Relaxed structures from a DFT study of the solute In on the (100) surface of Cu (Fm-3m); unreconstructed, with the step along [011], on the vicinal (9 -1 1) surface with terraces 11.4 Å wide, one In per 7.6 Å of step

They can include metastable forms, forms that only their symmetry keeps from distorting, and reference structures, such as a clean host or a free molecule. Many lattices were held, and may come from another functional.

A slab (80 Cu and 1 In atoms), relaxed in PBEsol with the first 39 atoms held:
81
Lattice="7.5721 0 0 3.786 11.4974 0 0 0 24.2" pbc="T T F"
Cu 1.262 2.078 5.507
Cu 3.786 2.078 5.507
Cu 6.31 2.078 5.507
Cu 3.786 4.571 5.898
Cu 6.31 4.571 5.898
Cu 8.834 4.571 5.898
Cu 3.786 7.065 6.29
Cu 6.31 7.065 6.29
Cu 8.834 7.065 6.29
Cu 3.786 9.558 6.682
Cu 6.31 9.558 6.682
Cu 8.834 9.558 6.682
Cu 2.524 0.554 7.074
Cu 5.048 0.554 7.074
Cu 7.572 0.554 7.074
Cu 2.524 3.048 7.466
Cu 5.048 3.048 7.466
Cu 7.572 3.048 7.466
Cu 2.524 5.541 7.857
Cu 5.048 5.541 7.857
Cu 7.572 5.541 7.857
Cu 5.048 8.034 8.249
Cu 7.572 8.034 8.249
Cu 10.096 8.034 8.249
Cu 5.048 10.528 8.641
Cu 7.572 10.528 8.641
Cu 10.096 10.528 8.641
Cu 1.262 1.524 9.033
Cu 3.786 1.524 9.033
Cu 6.31 1.524 9.033
Cu 3.786 4.017 9.425
Cu 6.31 4.017 9.425
Cu 8.834 4.017 9.425
Cu 3.786 6.511 9.816
Cu 6.31 6.511 9.816
Cu 8.834 6.511 9.816
Cu 3.786 9.004 10.208
Cu 6.31 9.004 10.208
Cu 8.834 9.004 10.208
Cu 0 0 10.605
Cu 5.048 0 10.605
Cu 6.31 11.492 10.602
Cu 2.524 2.478 11.001
Cu 5.05 2.481 10.998
Cu 7.571 2.481 10.998
Cu 2.524 4.975 11.398
Cu 5.046 4.977 11.38
Cu 7.574 4.977 11.38
Cu 2.524 7.485 11.777
Cu 5.049 7.481 11.771
Cu 7.571 7.481 11.771
Cu 5.047 9.975 12.176
Cu 7.573 9.975 12.176
Cu 10.096 9.992 12.181
Cu 1.261 0.943 12.583
Cu 3.787 0.943 12.583
Cu 6.31 0.958 12.595
Cu 6.31 3.453 12.947
Cu 1.266 3.448 12.959
Cu 3.782 3.448 12.959
Cu 6.31 5.945 13.321
Cu 3.782 5.951 13.333
Cu 8.838 5.951 13.333
Cu 6.31 8.429 13.722
Cu 3.787 8.457 13.717
Cu 8.833 8.457 13.717
Cu 6.31 10.934 14.178
Cu 3.795 10.987 14.196
Cu 8.826 10.987 14.196
Cu 2.524 1.87 14.496
Cu 5.047 1.965 14.503
Cu 7.573 1.965 14.503
Cu 5.093 4.435 14.867
Cu 7.527 4.435 14.867
Cu 5.046 6.895 15.242
Cu 7.574 6.895 15.242
Cu 2.524 6.987 15.26
In 2.524 4.357 15.373
Cu 5.045 9.352 15.593
Cu 7.576 9.352 15.593
Cu 10.096 9.416 15.588

A slab (80 Cu and 1 In atoms), relaxed in PBEsol with the first 39 atoms held:
81
Lattice="7.5721 0 0 3.786 11.4974 0 0 0 24.2" pbc="T T F"
Cu 1.262 2.078 5.507
Cu 3.786 2.078 5.507
Cu 6.31 2.078 5.507
Cu 3.786 4.571 5.898
Cu 6.31 4.571 5.898
Cu 8.834 4.571 5.898
Cu 3.786 7.065 6.29
Cu 6.31 7.065 6.29
Cu 8.834 7.065 6.29
Cu 3.786 9.558 6.682
Cu 6.31 9.558 6.682
Cu 8.834 9.558 6.682
Cu 2.524 0.554 7.074
Cu 5.048 0.554 7.074
Cu 7.572 0.554 7.074
Cu 2.524 3.048 7.466
Cu 5.048 3.048 7.466
Cu 7.572 3.048 7.466
Cu 2.524 5.541 7.857
Cu 5.048 5.541 7.857
Cu 7.572 5.541 7.857
Cu 5.048 8.034 8.249
Cu 7.572 8.034 8.249
Cu 10.096 8.034 8.249
Cu 5.048 10.528 8.641
Cu 7.572 10.528 8.641
Cu 10.096 10.528 8.641
Cu 1.262 1.524 9.033
Cu 3.786 1.524 9.033
Cu 6.31 1.524 9.033
Cu 3.786 4.017 9.425
Cu 6.31 4.017 9.425
Cu 8.834 4.017 9.425
Cu 3.786 6.511 9.816
Cu 6.31 6.511 9.816
Cu 8.834 6.511 9.816
Cu 3.786 9.004 10.208
Cu 6.31 9.004 10.208
Cu 8.834 9.004 10.208
Cu 6.314 11.491 10.611
Cu 8.834 11.495 10.618
Cu 11.354 11.491 10.611
Cu 2.523 2.474 10.997
Cu 5.048 2.481 11.001
Cu 7.573 2.474 10.997
Cu 2.518 4.979 11.369
Cu 5.048 4.991 11.367
Cu 7.578 4.979 11.369
Cu 2.52 7.486 11.775
Cu 5.048 7.49 11.767
Cu 7.576 7.486 11.775
Cu 5.048 9.971 12.184
Cu 7.583 9.979 12.204
Cu 10.085 9.979 12.204
Cu 1.262 0.927 12.589
Cu 3.794 0.952 12.602
Cu 6.302 0.952 12.602
Cu 3.777 3.483 12.923
Cu 6.319 3.483 12.923
Cu 1.262 3.416 12.952
Cu 8.834 5.908 13.324
Cu 3.783 5.962 13.314
Cu 6.314 5.962 13.314
Cu 3.781 8.435 13.725
Cu 6.315 8.435 13.725
Cu 8.834 8.409 13.75
Cu 3.818 10.929 14.209
Cu 6.278 10.929 14.209
Cu 2.535 1.914 14.496
Cu 7.561 1.914 14.496
Cu 5.048 2.202 14.525
Cu 2.532 4.378 14.843
Cu 7.564 4.378 14.843
In 8.834 11.208 14.785
Cu 5.048 4.558 14.865
Cu 2.525 6.816 15.24
Cu 7.571 6.816 15.24
Cu 5.048 6.959 15.258
Cu 5.048 9.356 15.632
Cu 7.519 9.194 15.691
Cu 10.149 9.194 15.691

A slab (80 Cu and 1 In atoms), relaxed in PBEsol with the first 39 atoms held:
81
Lattice="7.5721 0 0 3.786 11.4974 0 0 0 24.2" pbc="T T F"
Cu 1.262 2.078 5.507
Cu 3.786 2.078 5.507
Cu 6.31 2.078 5.507
Cu 3.786 4.571 5.898
Cu 6.31 4.571 5.898
Cu 8.834 4.571 5.898
Cu 3.786 7.065 6.29
Cu 6.31 7.065 6.29
Cu 8.834 7.065 6.29
Cu 3.786 9.558 6.682
Cu 6.31 9.558 6.682
Cu 8.834 9.558 6.682
Cu 2.524 0.554 7.074
Cu 5.048 0.554 7.074
Cu 7.572 0.554 7.074
Cu 2.524 3.048 7.466
Cu 5.048 3.048 7.466
Cu 7.572 3.048 7.466
Cu 2.524 5.541 7.857
Cu 5.048 5.541 7.857
Cu 7.572 5.541 7.857
Cu 5.048 8.034 8.249
Cu 7.572 8.034 8.249
Cu 10.096 8.034 8.249
Cu 5.048 10.528 8.641
Cu 7.572 10.528 8.641
Cu 10.096 10.528 8.641
Cu 1.262 1.524 9.033
Cu 3.786 1.524 9.033
Cu 6.31 1.524 9.033
Cu 3.786 4.017 9.425
Cu 6.31 4.017 9.425
Cu 8.834 4.017 9.425
Cu 3.786 6.511 9.816
Cu 6.31 6.511 9.816
Cu 8.834 6.511 9.816
Cu 3.786 9.004 10.208
Cu 6.31 9.004 10.208
Cu 8.834 9.004 10.208
Cu 2.524 -0.001 10.607
Cu 3.785 11.495 10.608
Cu 8.835 11.495 10.608
Cu 2.524 2.487 10.997
Cu 5.049 2.484 10.999
Cu 7.571 2.484 10.999
Cu 2.524 4.976 11.382
Cu 5.049 4.977 11.383
Cu 7.571 4.977 11.383
Cu 2.524 7.478 11.775
Cu 5.05 7.477 11.768
Cu 7.57 7.477 11.768
Cu 5.044 9.979 12.183
Cu 7.576 9.979 12.183
Cu 10.096 9.977 12.2
Cu 1.262 0.953 12.582
Cu 3.786 0.953 12.582
Cu 6.31 0.95 12.591
Cu 1.26 3.447 12.958
Cu 3.788 3.447 12.958
Cu 6.31 3.45 12.963
Cu 3.787 5.942 13.333
Cu 6.31 5.949 13.335
Cu 8.833 5.942 13.333
Cu 3.781 8.441 13.722
Cu 6.31 8.447 13.709
Cu 8.839 8.441 13.722
Cu 3.798 10.985 14.189
Cu 6.31 10.975 14.177
Cu 8.822 10.985 14.189
Cu 2.524 1.942 14.492
Cu 5.048 1.957 14.499
Cu 7.572 1.957 14.499
Cu 2.524 4.408 14.855
Cu 5.048 4.44 14.86
Cu 7.572 4.44 14.86
Cu 2.524 6.861 15.239
Cu 5.048 6.918 15.238
Cu 7.572 6.918 15.238
Cu 5.088 9.375 15.596
Cu 7.532 9.375 15.596
In 10.096 9.461 16.032

A slab (81 Cu and 1 In atoms), relaxed in PBEsol with the first 39 atoms held:
82
Lattice="7.5721 0 0 3.786 11.4974 0 0 0 24.2" pbc="T T F"
Cu 1.262 2.078 5.507
Cu 3.786 2.078 5.507
Cu 6.31 2.078 5.507
Cu 3.786 4.571 5.898
Cu 6.31 4.571 5.898
Cu 8.834 4.571 5.898
Cu 3.786 7.065 6.29
Cu 6.31 7.065 6.29
Cu 8.834 7.065 6.29
Cu 3.786 9.558 6.682
Cu 6.31 9.558 6.682
Cu 8.834 9.558 6.682
Cu 2.524 0.554 7.074
Cu 5.048 0.554 7.074
Cu 7.572 0.554 7.074
Cu 2.524 3.048 7.466
Cu 5.048 3.048 7.466
Cu 7.572 3.048 7.466
Cu 2.524 5.541 7.857
Cu 5.048 5.541 7.857
Cu 7.572 5.541 7.857
Cu 5.048 8.034 8.249
Cu 7.572 8.034 8.249
Cu 10.096 8.034 8.249
Cu 5.048 10.528 8.641
Cu 7.572 10.528 8.641
Cu 10.096 10.528 8.641
Cu 1.262 1.524 9.033
Cu 3.786 1.524 9.033
Cu 6.31 1.524 9.033
Cu 3.786 4.017 9.425
Cu 6.31 4.017 9.425
Cu 8.834 4.017 9.425
Cu 3.786 6.511 9.816
Cu 6.31 6.511 9.816
Cu 8.834 6.511 9.816
Cu 3.786 9.004 10.208
Cu 6.31 9.004 10.208
Cu 8.834 9.004 10.208
Cu 0.001 0.001 10.606
Cu 2.524 0.009 10.612
Cu 5.047 0.001 10.606
Cu 2.524 2.488 11.003
Cu 5.048 2.486 11.004
Cu 7.573 2.486 11.004
Cu 2.524 4.98 11.381
Cu 5.048 4.98 11.384
Cu 7.572 4.98 11.384
Cu 2.524 7.476 11.774
Cu 5.049 7.482 11.779
Cu 7.571 7.482 11.779
Cu 5.055 9.977 12.167
Cu 7.565 9.977 12.167
Cu 10.096 9.978 12.187
Cu 1.261 0.963 12.594
Cu 3.787 0.963 12.594
Cu 6.31 0.956 12.583
Cu 1.259 3.452 12.967
Cu 3.789 3.452 12.967
Cu 6.31 3.453 12.967
Cu 3.787 5.943 13.339
Cu 8.833 5.943 13.339
Cu 6.31 5.952 13.34
Cu 3.784 8.439 13.725
Cu 8.836 8.439 13.725
Cu 6.31 8.46 13.736
Cu 3.826 10.948 14.148
Cu 8.794 10.948 14.148
Cu 6.31 10.976 14.195
Cu 2.524 1.95 14.508
Cu 5.039 1.97 14.538
Cu 7.581 1.97 14.538
Cu 2.524 4.424 14.864
Cu 5.049 4.444 14.873
Cu 7.571 4.444 14.873
Cu 2.524 6.896 15.243
Cu 5.047 6.921 15.242
Cu 7.573 6.921 15.242
Cu 10.096 9.344 15.626
Cu 5.04 9.381 15.615
Cu 7.58 9.381 15.615
In 6.31 0.403 16.313

A slab (81 Cu and 1 In atoms), relaxed in PBEsol with the first 39 atoms held:
82
Lattice="7.5721 0 0 3.786 11.4974 0 0 0 24.2" pbc="T T F"
Cu 1.262 2.078 5.507
Cu 3.786 2.078 5.507
Cu 6.31 2.078 5.507
Cu 3.786 4.571 5.898
Cu 6.31 4.571 5.898
Cu 8.834 4.571 5.898
Cu 3.786 7.065 6.29
Cu 6.31 7.065 6.29
Cu 8.834 7.065 6.29
Cu 3.786 9.558 6.682
Cu 6.31 9.558 6.682
Cu 8.834 9.558 6.682
Cu 2.524 0.554 7.074
Cu 5.048 0.554 7.074
Cu 7.572 0.554 7.074
Cu 2.524 3.048 7.466
Cu 5.048 3.048 7.466
Cu 7.572 3.048 7.466
Cu 2.524 5.541 7.857
Cu 5.048 5.541 7.857
Cu 7.572 5.541 7.857
Cu 5.048 8.034 8.249
Cu 7.572 8.034 8.249
Cu 10.096 8.034 8.249
Cu 5.048 10.528 8.641
Cu 7.572 10.528 8.641
Cu 10.096 10.528 8.641
Cu 1.262 1.524 9.033
Cu 3.786 1.524 9.033
Cu 6.31 1.524 9.033
Cu 3.786 4.017 9.425
Cu 6.31 4.017 9.425
Cu 8.834 4.017 9.425
Cu 3.786 6.511 9.816
Cu 6.31 6.511 9.816
Cu 8.834 6.511 9.816
Cu 3.786 9.004 10.208
Cu 6.31 9.004 10.208
Cu 8.834 9.004 10.208
Cu 0.001 0.002 10.613
Cu 2.523 0.002 10.613
Cu 5.048 -0.001 10.601
Cu 2.528 2.482 11
Cu 5.048 2.484 11.011
Cu 7.568 2.482 11
Cu 2.527 4.981 11.38
Cu 5.048 4.974 11.387
Cu 7.569 4.981 11.38
Cu 2.522 7.476 11.779
Cu 5.048 7.483 11.771
Cu 7.574 7.476 11.779
Cu 5.048 9.982 12.186
Cu 7.572 9.982 12.183
Cu 10.096 9.982 12.183
Cu 3.791 0.949 12.591
Cu 6.305 0.949 12.591
Cu 1.262 0.958 12.601
Cu 1.262 3.455 12.945
Cu 3.782 3.452 12.971
Cu 6.314 3.452 12.971
Cu 3.79 5.945 13.335
Cu 6.306 5.945 13.335
Cu 8.834 5.931 13.342
Cu 3.785 8.443 13.722
Cu 6.311 8.443 13.722
Cu 8.834 8.442 13.721
Cu 3.787 10.97 14.201
Cu 6.309 10.97 14.201
Cu 8.834 10.974 14.2
Cu 2.545 1.937 14.517
Cu 7.551 1.937 14.517
Cu 5.048 1.956 14.513
Cu 2.547 4.447 14.897
Cu 5.048 4.429 14.884
Cu 7.55 4.447 14.897
Cu 2.523 6.905 15.247
Cu 5.048 6.905 15.243
Cu 7.574 6.905 15.247
Cu 5.048 9.358 15.594
Cu 7.573 9.36 15.591
Cu 10.095 9.36 15.591
In 1.262 2.905 16.672
